Relaxed structures: P6/mmm LaZn5(10-10) on R-3m CdCl2(0001)

4 cells of LaZn5(10-10) on 7 of CdCl2(0001), with [1-213] along [10-10]; the film is strained by +1.5% and −2.7% in the plane and +0.7% along its normal. The learned potential PET-MAD placed the film on the substrate, for up to three pairs of terminations. DFT then relaxed up to 6 Å on each side of the interface, with the rest of the substrate held and the rest of the film rigid, and the same atoms of each slab alone.

The interface (28 Cd, 56 Cl, 12 La and 60 Zn atoms), relaxed in r2SCAN+rVV10:
156
Lattice="0 6.6513 0 -13.4405 -3.3256 0 0 0 50.4" pbc="T T F"
Cl -11.523 -2.219 7.519
Cl -9.603 1.107 7.519
Cl -5.763 1.107 7.519
Cl -1.923 1.107 7.519
Cl -7.683 4.432 7.519
Cl -3.843 4.432 7.519
Cl -0.003 4.432 7.519
Cd -11.522 -0.001 8.962
Cd -7.682 -0.001 8.962
Cd -3.842 -0.001 8.962
Cd -0.002 -0.001 8.962
Cd -9.602 3.325 8.962
Cd -5.762 3.325 8.962
Cd -1.922 3.325 8.962
Cl -9.603 -1.109 10.398
Cl -5.763 -1.109 10.398
Cl -11.523 2.217 10.398
Cl -7.683 2.217 10.398
Cl -3.843 2.217 10.398
Cl -0.003 2.217 10.398
Cl -1.923 5.542 10.398
Cl -11.52 0 13.36
Cl -7.68 0 13.36
Cl -3.84 0 13.36
Cl 0 0 13.36
Cl -9.6 3.326 13.36
Cl -5.76 3.326 13.36
Cl -1.92 3.326 13.36
Cd -9.6 -1.109 14.799
Cd -5.76 -1.109 14.799
Cd -11.52 2.217 14.799
Cd -7.68 2.217 14.799
Cd -3.84 2.217 14.799
Cd 0 2.217 14.799
Cd -1.92 5.543 14.799
Cl -11.52 -2.217 16.238
Cl -9.6 1.109 16.238
Cl -5.76 1.109 16.238
Cl -1.92 1.109 16.238
Cl -7.68 4.434 16.238
Cl -3.84 4.434 16.238
Cl 0 4.434 16.238
Cl -9.6 -1.109 19.152
Cl -5.76 -1.109 19.152
Cl -11.52 2.217 19.152
Cl -7.68 2.217 19.152
Cl -3.84 2.217 19.152
Cl 0 2.217 19.152
Cl -1.92 5.543 19.152
Cd -11.52 -2.217 20.591
Cd -9.6 1.109 20.591
Cd -5.76 1.109 20.591
Cd -1.92 1.109 20.591
Cd -7.68 4.434 20.591
Cd -3.84 4.434 20.591
Cd 0 4.434 20.591
Cl -11.52 0 22.03
Cl -7.68 0 22.03
Cl -3.84 0 22.03
Cl 0 0 22.03
Cl -9.6 3.326 22.03
Cl -5.76 3.326 22.03
Cl -1.92 3.326 22.03
Cl -11.68 -2.465 24.724
Cl -7.503 4.359 24.67
Cl -2.024 0.78 25.02
Cl -13.306 0.723 25.051
Cl -9.507 1.307 25.056
Cl -3.862 4.148 25.167
Cl -5.914 0.619 25.518
Cd -11.158 -0.371 26.193
Cd -6.04 3.031 26.164
Cd -13.249 3.056 26.186
Cd -8.358 -0.592 26.306
Cd -1.833 3.01 26.32
Cd -3.769 -0.345 26.612
Cl -1.572 5.264 27.843
Cl -3.829 1.942 27.885
Cl -0.208 1.807 27.993
Cl -7.567 3.691 28.063
Cl -11.645 2.139 28.258
Cd -10.244 -1.794 28.408
Cl -7.839 0.508 28.765
Cl -4.642 5.052 28.818
La -0.074 0.067 30.419
La -6.954 -1.566 30.616
La -10.224 0.919 30.61
La -3.531 2.751 30.659
Zn -10.203 -2.335 30.896
Zn -3.367 -0.477 30.888
Zn -6.8 1.864 30.922
Zn -0.132 3.445 30.926
Zn -1.789 4.76 32.243
Zn -11.96 -1.182 32.281
Zn -5.204 0.529 32.267
Zn -8.58 2.986 32.285
Zn -1.037 2.39 33.045
Zn -11.08 3.208 33.007
Zn -4.36 4.909 33.014
Zn -9.392 -1.33 33.082
Zn -7.725 0.721 33.063
Zn -12.697 1.164 33.088
Zn -6.001 2.862 33.124
Zn -2.675 0.357 33.173
Zn -0.135 0.131 33.693
Zn -6.859 -1.526 33.801
Zn -10.201 0.974 33.81
Zn -3.507 2.65 33.807
La -11.909 -1.123 35.394
Zn -8.557 -0.294 35.391
La -5.189 0.555 35.396
Zn -1.784 1.399 35.418
Zn -11.917 2.207 35.391
La -8.526 3.053 35.416
Zn -5.162 3.902 35.416
La -1.809 4.709 35.368
Zn -6.857 -1.524 36.99
Zn -0.137 0.139 36.99
Zn -10.217 0.97 36.99
Zn -3.497 2.633 36.99
Zn -9.375 -1.319 37.764
Zn -2.654 0.344 37.764
Zn -7.696 0.762 37.768
Zn -12.735 1.176 37.764
Zn -0.976 2.425 37.768
Zn -6.014 2.839 37.764
Zn -11.056 3.256 37.768
Zn -4.336 4.919 37.768
Zn -11.899 -1.111 38.499
Zn -5.178 0.552 38.499
Zn -8.539 3.046 38.499
Zn -1.818 4.709 38.499
Zn -10.215 -2.359 40.087
La -6.854 -1.526 40.053
Zn -3.495 -0.697 40.087
La -0.134 0.136 40.053
La -10.214 0.968 40.053
Zn -6.855 1.798 40.087
La -3.494 2.631 40.053
Zn -0.135 3.46 40.087
Zn -11.899 -1.111 41.957
Zn -5.179 0.551 41.957
Zn -8.539 3.046 41.957
Zn -1.819 4.708 41.957
Zn -9.343 -1.274 42.285
Zn -2.623 0.389 42.285
Zn -7.735 0.712 42.282
Zn -12.704 1.22 42.285
Zn -1.015 2.375 42.282
Zn -5.983 2.883 42.285
Zn -11.096 3.207 42.282
Zn -4.375 4.869 42.282
Zn -6.862 -1.528 43.047
Zn -0.142 0.135 43.047
Zn -10.222 0.966 43.047
Zn -3.502 2.629 43.047

The strained slab of P6/mmm LaZn5(10-10) alone (12 La and 60 Zn atoms), relaxed in r2SCAN+rVV10:
72
Lattice="0 6.6513 0 -13.4405 -3.3256 0 0 0 25.6" pbc="T T F"
Zn -10.214 -2.45 6.683
La -6.855 -1.619 6.653
Zn -3.491 -0.785 6.683
La -0.132 0.047 6.651
La -10.215 0.876 6.651
Zn -6.855 1.709 6.683
La -3.491 2.541 6.652
Zn -0.135 3.371 6.683
Zn -11.894 -1.202 8.153
Zn -5.173 0.461 8.151
Zn -8.535 2.953 8.155
Zn -1.812 4.62 8.156
Zn -9.359 -1.393 8.954
Zn -2.639 0.271 8.956
Zn -7.705 0.654 8.958
Zn -12.718 1.101 8.954
Zn -0.985 2.318 8.958
Zn -5.998 2.764 8.954
Zn -11.066 3.15 8.958
Zn -4.346 4.813 8.957
Zn -6.852 -1.617 9.747
Zn -0.132 0.047 9.745
Zn -10.211 0.88 9.745
Zn -3.491 2.543 9.746
La -11.891 -1.2 11.279
Zn -8.532 -0.368 11.302
La -5.171 0.463 11.279
Zn -1.812 1.295 11.302
Zn -11.892 2.126 11.302
La -8.531 2.957 11.28
Zn -5.172 3.789 11.302
La -1.811 4.621 11.28
Zn -6.852 -1.615 12.886
Zn -0.132 0.048 12.886
Zn -10.212 0.88 12.886
Zn -3.492 2.542 12.886
Zn -9.37 -1.409 13.66
Zn -2.65 0.254 13.66
Zn -7.691 0.672 13.664
Zn -12.73 1.085 13.66
Zn -0.971 2.335 13.664
Zn -6.01 2.748 13.66
Zn -11.051 3.166 13.664
Zn -4.331 4.829 13.664
Zn -11.894 -1.201 14.395
Zn -5.174 0.462 14.395
Zn -8.534 2.956 14.395
Zn -1.813 4.619 14.395
La -6.849 -1.617 15.948
La -0.129 0.046 15.948
La -10.21 0.877 15.948
La -3.489 2.54 15.948
Zn -10.21 -2.45 15.983
Zn -3.49 -0.787 15.983
Zn -6.85 1.707 15.983
Zn -0.13 3.37 15.983
Zn -11.895 -1.202 17.853
Zn -5.174 0.461 17.853
Zn -8.534 2.955 17.853
Zn -1.814 4.618 17.853
Zn -9.338 -1.365 18.181
Zn -2.618 0.298 18.181
Zn -7.731 0.622 18.178
Zn -12.699 1.13 18.181
Zn -1.01 2.285 18.178
Zn -5.978 2.792 18.181
Zn -11.091 3.116 18.178
Zn -4.37 4.779 18.178
Zn -6.857 -1.618 18.943
Zn -0.137 0.045 18.943
Zn -10.217 0.876 18.943
Zn -3.497 2.539 18.943

The interface (28 Cd, 56 Cl, 12 La and 60 Zn atoms), relaxed in r2SCAN+rVV10:
156
Lattice="0 6.6513 0 -13.4405 -3.3256 0 0 0 50.4" pbc="T T F"
Cl -11.523 -2.219 7.589
Cl -9.603 1.107 7.589
Cl -5.763 1.107 7.589
Cl -1.923 1.107 7.589
Cl -7.683 4.432 7.589
Cl -3.843 4.432 7.589
Cl -0.003 4.432 7.589
Cd -11.522 -0.001 9.033
Cd -7.682 -0.001 9.033
Cd -3.842 -0.001 9.033
Cd -0.002 -0.001 9.033
Cd -9.602 3.325 9.033
Cd -5.762 3.325 9.033
Cd -1.922 3.325 9.033
Cl -9.603 -1.109 10.468
Cl -5.763 -1.109 10.468
Cl -11.523 2.217 10.468
Cl -7.683 2.217 10.468
Cl -3.843 2.217 10.468
Cl -0.003 2.217 10.468
Cl -1.923 5.542 10.468
Cl -11.52 0 13.43
Cl -7.68 0 13.43
Cl -3.84 0 13.43
Cl 0 0 13.43
Cl -9.6 3.326 13.43
Cl -5.76 3.326 13.43
Cl -1.92 3.326 13.43
Cd -9.6 -1.109 14.869
Cd -5.76 -1.109 14.869
Cd -11.52 2.217 14.869
Cd -7.68 2.217 14.869
Cd -3.84 2.217 14.869
Cd 0 2.217 14.869
Cd -1.92 5.543 14.869
Cl -11.52 -2.217 16.309
Cl -9.6 1.109 16.309
Cl -5.76 1.109 16.309
Cl -1.92 1.109 16.309
Cl -7.68 4.434 16.309
Cl -3.84 4.434 16.309
Cl 0 4.434 16.309
Cl -9.6 -1.109 19.222
Cl -5.76 -1.109 19.222
Cl -11.52 2.217 19.222
Cl -7.68 2.217 19.222
Cl -3.84 2.217 19.222
Cl 0 2.217 19.222
Cl -1.92 5.543 19.222
Cd -11.52 -2.217 20.661
Cd -9.6 1.109 20.661
Cd -5.76 1.109 20.661
Cd -1.92 1.109 20.661
Cd -7.68 4.434 20.661
Cd -3.84 4.434 20.661
Cd 0 4.434 20.661
Cl -11.52 0 22.101
Cl -7.68 0 22.101
Cl -3.84 0 22.101
Cl 0 0 22.101
Cl -9.6 3.326 22.101
Cl -5.76 3.326 22.101
Cl -1.92 3.326 22.101
Cl -11.511 -2.221 24.924
Cl -9.569 1.118 24.943
Cl -5.745 1.112 24.991
Cl -1.942 1.097 25.021
Cl -3.792 4.398 25.045
Cl -0.042 4.43 24.96
Cl -7.676 4.45 24.967
Cd -11.517 0.008 26.312
Cd -7.684 0.012 26.412
Cd -3.839 -0.02 26.428
Cd -13.41 3.318 26.372
Cd -9.602 3.337 26.377
Cd -5.774 3.323 26.399
Cd -1.893 3.299 26.492
Cl -13.392 -1.127 27.823
Cl -9.626 -1.089 27.831
Cl -5.768 -1.111 27.836
Cl -11.505 2.193 27.796
Cl -3.875 2.166 27.932
Cl -7.688 2.256 27.852
Cl -1.858 5.54 27.924
Zn -4.326 1.49 30.631
Zn -1.026 5.596 30.628
Zn -11.054 -0.209 30.665
Zn -7.722 3.93 30.665
Zn -6.026 -0.622 31.048
Zn -12.757 -2.289 31.133
Zn -9.392 1.864 31.263
Zn -10.243 -2.491 31.423
Zn -3.532 -0.807 31.435
Zn -8.527 -0.43 31.425
Zn -1.824 1.226 31.427
Zn -6.86 1.66 31.433
Zn -11.921 2.066 31.404
Zn -0.142 3.34 31.414
Zn -2.671 3.536 31.414
Zn -5.202 3.741 31.444
La -11.065 -0.211 33.67
Zn -7.719 0.623 33.679
La -4.353 1.46 33.663
Zn -0.997 2.286 33.663
Zn -11.07 3.111 33.667
La -7.717 3.944 33.674
Zn -4.34 4.779 33.678
La -0.992 5.607 33.658
Zn -12.756 -2.29 35.244
Zn -6.028 -0.625 35.248
Zn -9.396 1.867 35.255
Zn -2.666 3.532 35.255
Zn -10.233 -2.496 36.034
Zn -3.512 -0.833 36.034
Zn -8.551 -0.42 36.03
Zn -1.831 1.243 36.03
Zn -6.872 1.661 36.034
Zn -11.911 2.074 36.03
Zn -0.152 3.324 36.034
Zn -5.191 3.737 36.03
Zn -11.074 -0.211 36.807
Zn -4.354 1.452 36.807
Zn -7.714 3.946 36.807
Zn -0.994 5.609 36.807
Zn -9.395 -1.459 38.346
Zn -2.675 0.204 38.346
Zn -12.755 1.035 38.346
Zn -6.035 2.698 38.346
La -12.753 -2.288 38.352
La -6.033 -0.625 38.352
La -9.393 1.869 38.352
La -2.673 3.532 38.352
Zn -11.076 -0.209 39.914
Zn -4.356 1.454 39.914
Zn -7.716 3.948 39.914
Zn -0.996 5.611 39.914
Zn -10.217 -2.476 40.671
Zn -3.497 -0.813 40.671
Zn -8.578 -0.443 40.687
Zn -1.858 1.22 40.687
Zn -6.857 1.681 40.671
Zn -11.938 2.051 40.687
Zn -0.137 3.344 40.671
Zn -5.218 3.714 40.687
Zn -12.754 -2.285 41.451
Zn -6.033 -0.622 41.451
Zn -9.393 1.872 41.451
Zn -2.673 3.535 41.451
Zn -7.713 0.617 42.913
Zn -0.993 2.28 42.913
Zn -11.074 3.111 42.913
Zn -4.353 4.774 42.913
La -11.073 -0.211 43.028
La -4.352 1.452 43.028
La -7.713 3.946 43.028
La -0.992 5.609 43.028

The strained slab of P6/mmm LaZn5(10-10) alone (12 La and 60 Zn atoms), relaxed in r2SCAN+rVV10:
72
Lattice="0 6.6513 0 -13.4405 -3.3256 0 0 0 25.6" pbc="T T F"
Zn -11.066 -0.211 6.577
Zn -4.347 1.452 6.577
Zn -7.707 3.947 6.577
Zn -0.986 5.61 6.577
Zn -12.747 -2.289 7.004
Zn -6.027 -0.627 7.007
Zn -9.387 1.868 6.989
Zn -2.667 3.531 7.008
Zn -10.232 -2.491 7.324
Zn -3.511 -0.827 7.324
Zn -8.542 -0.424 7.324
Zn -1.822 1.238 7.324
Zn -6.873 1.667 7.324
Zn -11.901 2.069 7.324
Zn -0.151 3.33 7.324
Zn -5.182 3.732 7.324
La -11.068 -0.211 9.596
Zn -7.707 0.621 9.587
La -4.348 1.452 9.595
Zn -0.987 2.284 9.587
Zn -11.068 3.116 9.588
La -7.708 3.947 9.596
Zn -4.347 4.778 9.587
La -0.987 5.609 9.595
Zn -12.748 -2.289 11.169
Zn -6.027 -0.626 11.169
Zn -9.388 1.868 11.169
Zn -2.667 3.531 11.169
Zn -10.228 -2.496 11.948
Zn -3.508 -0.833 11.948
Zn -8.546 -0.419 11.945
Zn -1.826 1.243 11.945
Zn -6.868 1.661 11.948
Zn -11.906 2.075 11.945
Zn -0.148 3.324 11.948
Zn -5.186 3.738 11.945
Zn -11.07 -0.211 12.722
Zn -4.349 1.452 12.722
Zn -7.71 3.946 12.722
Zn -0.989 5.609 12.722
La -12.748 -2.288 14.267
Zn -9.39 -1.459 14.261
La -6.028 -0.625 14.267
Zn -2.67 0.204 14.261
Zn -12.75 1.036 14.261
La -9.388 1.869 14.267
Zn -6.03 2.698 14.261
La -2.668 3.532 14.267
Zn -11.072 -0.209 15.828
Zn -4.351 1.454 15.828
Zn -7.711 3.948 15.828
Zn -0.991 5.611 15.828
Zn -10.213 -2.475 16.586
Zn -3.493 -0.812 16.586
Zn -8.574 -0.443 16.602
Zn -1.853 1.22 16.602
Zn -6.853 1.682 16.586
Zn -11.934 2.052 16.602
Zn -0.133 3.345 16.586
Zn -5.213 3.714 16.602
Zn -12.749 -2.285 17.366
Zn -6.029 -0.622 17.366
Zn -9.389 1.872 17.366
Zn -2.669 3.535 17.366
Zn -7.709 0.618 18.828
Zn -0.989 2.28 18.828
Zn -11.069 3.112 18.828
Zn -4.349 4.775 18.828
La -11.068 -0.211 18.943
La -4.348 1.452 18.943
La -7.708 3.946 18.943
La -0.988 5.609 18.943

The interface (28 Cd, 56 Cl, 12 La and 60 Zn atoms), relaxed in r2SCAN+rVV10:
156
Lattice="0 6.6513 0 -13.4405 -3.3256 0 0 0 50.4" pbc="T T F"
Cl -11.523 -2.219 7.329
Cl -9.603 1.107 7.329
Cl -5.763 1.107 7.329
Cl -1.923 1.107 7.329
Cl -7.683 4.432 7.329
Cl -3.843 4.432 7.329
Cl -0.003 4.432 7.329
Cd -11.522 -0.001 8.772
Cd -7.682 -0.001 8.772
Cd -3.842 -0.001 8.772
Cd -0.002 -0.001 8.772
Cd -9.602 3.325 8.772
Cd -5.762 3.325 8.772
Cd -1.922 3.325 8.772
Cl -9.603 -1.109 10.208
Cl -5.763 -1.109 10.208
Cl -11.523 2.217 10.208
Cl -7.683 2.217 10.208
Cl -3.843 2.217 10.208
Cl -0.003 2.217 10.208
Cl -1.923 5.542 10.208
Cl -11.52 0 13.169
Cl -7.68 0 13.169
Cl -3.84 0 13.169
Cl 0 0 13.169
Cl -9.6 3.326 13.169
Cl -5.76 3.326 13.169
Cl -1.92 3.326 13.169
Cd -9.6 -1.109 14.609
Cd -5.76 -1.109 14.609
Cd -11.52 2.217 14.609
Cd -7.68 2.217 14.609
Cd -3.84 2.217 14.609
Cd 0 2.217 14.609
Cd -1.92 5.543 14.609
Cl -11.52 -2.217 16.048
Cl -9.6 1.109 16.048
Cl -5.76 1.109 16.048
Cl -1.92 1.109 16.048
Cl -7.68 4.434 16.048
Cl -3.84 4.434 16.048
Cl 0 4.434 16.048
Cl -9.6 -1.109 18.961
Cl -5.76 -1.109 18.961
Cl -11.52 2.217 18.961
Cl -7.68 2.217 18.961
Cl -3.84 2.217 18.961
Cl 0 2.217 18.961
Cl -1.92 5.543 18.961
Cd -11.52 -2.217 20.401
Cd -9.6 1.109 20.401
Cd -5.76 1.109 20.401
Cd -1.92 1.109 20.401
Cd -7.68 4.434 20.401
Cd -3.84 4.434 20.401
Cd 0 4.434 20.401
Cl -11.52 0 21.84
Cl -7.68 0 21.84
Cl -3.84 0 21.84
Cl 0 0 21.84
Cl -9.6 3.326 21.84
Cl -5.76 3.326 21.84
Cl -1.92 3.326 21.84
Cl -11.513 -2.272 24.716
Cl -9.551 1.097 24.725
Cl -5.762 1.09 24.704
Cl -7.679 4.435 24.712
Cl -3.788 4.402 24.727
Cl -0.035 4.411 24.733
Cl -1.884 1.119 24.765
Cd -11.491 -0.034 26.054
Cd -3.822 -0.028 26.114
Cd -5.749 3.298 26.101
Cd -7.664 -0.013 26.187
Cd -9.562 3.318 26.153
Cd -1.915 3.321 26.241
Cd -0.003 6.625 26.17
Cl -5.732 -1.143 27.549
Cl -13.363 -1.086 27.634
Cl -9.604 -1.145 27.626
Cl -3.862 2.15 27.608
Cl -11.513 2.165 27.556
Cl -7.644 2.224 27.626
Cl -1.907 5.537 27.684
Zn -7.465 -0.262 30.207
Zn -0.901 1.311 30.203
Zn -4.144 3.943 30.183
Zn -10.829 2.308 30.312
Zn -12.586 3.484 31.647
La -12.582 0.133 31.714
Zn -9.181 0.998 31.658
La -5.846 1.841 31.697
Zn -2.48 2.657 31.66
La -9.181 4.37 31.723
Zn -5.83 5.141 31.683
La -2.482 5.952 31.713
Zn -7.506 -0.23 33.294
Zn -0.805 1.394 33.292
Zn -10.888 2.24 33.281
Zn -4.163 3.887 33.295
Zn -11.712 -2.117 33.982
Zn -4.987 -0.455 33.995
Zn -10.053 -0.05 33.985
Zn -3.326 1.595 33.984
Zn -8.361 2.058 33.983
Zn -13.406 2.428 33.985
Zn -1.633 3.696 33.993
Zn -6.689 4.107 34.005
Zn -12.562 0.155 34.8
Zn -5.842 1.823 34.787
Zn -9.205 4.326 34.807
Zn -2.475 5.976 34.803
Zn -10.881 -1.087 36.386
La -7.522 -0.255 36.387
Zn -4.161 0.576 36.386
La -0.802 1.408 36.387
La -10.882 2.239 36.387
Zn -7.521 3.07 36.386
La -4.162 3.902 36.387
Zn -0.801 4.733 36.386
Zn -12.563 0.162 37.969
Zn -5.843 1.825 37.969
Zn -9.203 4.319 37.969
Zn -2.483 5.982 37.969
Zn -11.716 -2.119 38.704
Zn -4.996 -0.457 38.704
Zn -10.052 -0.054 38.705
Zn -3.332 1.609 38.705
Zn -8.356 2.038 38.704
Zn -13.412 2.44 38.705
Zn -1.636 3.7 38.704
Zn -6.692 4.103 38.705
Zn -7.527 -0.256 39.472
Zn -0.807 1.406 39.472
Zn -10.887 2.238 39.472
Zn -4.167 3.901 39.472
Zn -9.205 0.991 40.957
Zn -2.484 2.654 40.957
Zn -12.565 3.486 40.957
Zn -5.845 5.149 40.957
La -12.565 0.159 41.114
La -5.845 1.822 41.114
La -9.205 4.316 41.114
La -2.484 5.979 41.114
Zn -7.525 -0.256 42.809
Zn -0.805 1.407 42.809
Zn -10.886 2.238 42.809
Zn -4.165 3.901 42.809
Zn -11.708 -2.056 43.159
Zn -4.988 -0.393 43.159
Zn -10.06 -0.121 43.159
Zn -3.34 1.542 43.159
Zn -8.348 2.101 43.159
Zn -13.421 2.373 43.159
Zn -1.628 3.764 43.159
Zn -6.7 4.036 43.159

The strained slab of P6/mmm LaZn5(10-10) alone (12 La and 60 Zn atoms), relaxed in r2SCAN+rVV10:
72
Lattice="0 6.6513 0 -13.4405 -3.3256 0 0 0 25.92" pbc="T T F"
Zn -7.512 -0.268 6.437
Zn -0.793 1.395 6.437
Zn -10.871 2.227 6.435
Zn -4.152 3.891 6.434
Zn -9.194 0.984 7.921
Zn -2.474 2.647 7.921
Zn -12.552 3.48 7.921
Zn -5.832 5.143 7.921
La -12.56 0.155 7.957
La -5.839 1.819 7.957
La -9.201 4.312 7.958
La -2.481 5.974 7.958
Zn -7.516 -0.262 9.523
Zn -0.796 1.4 9.522
Zn -10.877 2.231 9.523
Zn -4.156 3.894 9.523
Zn -11.71 -2.123 10.247
Zn -4.99 -0.46 10.247
Zn -10.043 -0.063 10.247
Zn -3.323 1.6 10.247
Zn -8.35 2.034 10.246
Zn -13.404 2.432 10.246
Zn -1.629 3.697 10.246
Zn -6.684 4.095 10.246
Zn -12.556 0.155 11.038
Zn -5.836 1.818 11.038
Zn -9.196 4.311 11.038
Zn -2.476 5.974 11.038
Zn -10.876 -1.092 12.627
La -7.516 -0.261 12.627
Zn -4.155 0.57 12.627
La -0.796 1.402 12.627
La -10.877 2.234 12.627
Zn -7.516 3.065 12.627
La -4.156 3.897 12.627
Zn -0.795 4.728 12.627
Zn -12.558 0.157 14.209
Zn -5.838 1.819 14.209
Zn -9.198 4.314 14.209
Zn -2.477 5.976 14.209
Zn -11.711 -2.125 14.944
Zn -4.991 -0.462 14.944
Zn -10.047 -0.059 14.945
Zn -3.327 1.603 14.945
Zn -8.351 2.032 14.944
Zn -13.407 2.435 14.945
Zn -1.631 3.695 14.944
Zn -6.687 4.098 14.945
Zn -7.522 -0.262 15.712
Zn -0.802 1.401 15.712
Zn -10.882 2.233 15.712
Zn -4.162 3.895 15.712
Zn -9.199 0.986 17.198
Zn -2.479 2.649 17.198
Zn -12.559 3.48 17.198
Zn -5.839 5.143 17.198
La -12.559 0.154 17.354
La -5.839 1.816 17.354
La -9.199 4.311 17.354
La -2.479 5.974 17.354
Zn -7.52 -0.261 19.049
Zn -0.8 1.401 19.049
Zn -10.88 2.233 19.049
Zn -4.16 3.896 19.049
Zn -11.703 -2.061 19.399
Zn -4.983 -0.399 19.399
Zn -10.055 -0.126 19.399
Zn -3.335 1.536 19.399
Zn -8.343 2.096 19.399
Zn -13.415 2.368 19.399
Zn -1.623 3.759 19.399
Zn -6.695 4.031 19.399
